Relaxed crystal structures

Cu2ZrTe3 (C2/m), relaxed in PBEsol:
{"group": "C2/m", "cell": {"a": 20.181, "b": 4.005, "c": 7.219, "beta": 98.55}, "sites": [["Cu", "4i", 0.0491, 0, 0.1471], ["Cu", "4i", 0.286, 0, 0.5762], ["Zr", "4i", 0.3542, 0, 0.9498], ["Te", "4i", 0.0785, 0, 0.812], ["Te", "4i", 0.2501, 0, 0.2183], ["Te", "4i", 0.4161, 0, 0.6337]]}

Hf2Sb3Te (Pnnm), relaxed in r2SCAN+rVV10:
{"group": "Pnnm", "cell": {"a": 15.4, "b": 9.766, "c": 3.87}, "sites": [["Hf", "4g", 0.2432, 0.9745, 0], ["Hf", "4g", 0.493, 0.1688, 0], ["Sb", "4g", 0.059, 0.8843, 0], ["Sb", "4g", 0.3044, 0.2625, 0], ["Sb", "4g", 0.3434, 0.6625, 0], ["Te", "4g", 0.1058, 0.4824, 0]]}

HfSb2 (Pnnm), no spin, relaxed in r2SCAN+rVV10:
{"group": "Pnnm", "cell": {"a": 14.999, "b": 9.905, "c": 3.873}, "sites": [["Hf", "4g", 0.2486, 0.9786, 0], ["Hf", "4g", 0.4934, 0.1673, 0], ["Sb", "4g", 0.0576, 0.8821, 0], ["Sb", "4g", 0.3023, 0.2681, 0], ["Sb", "4g", 0.3434, 0.6607, 0], ["Sb", "4g", 0.1042, 0.487, 0]]}
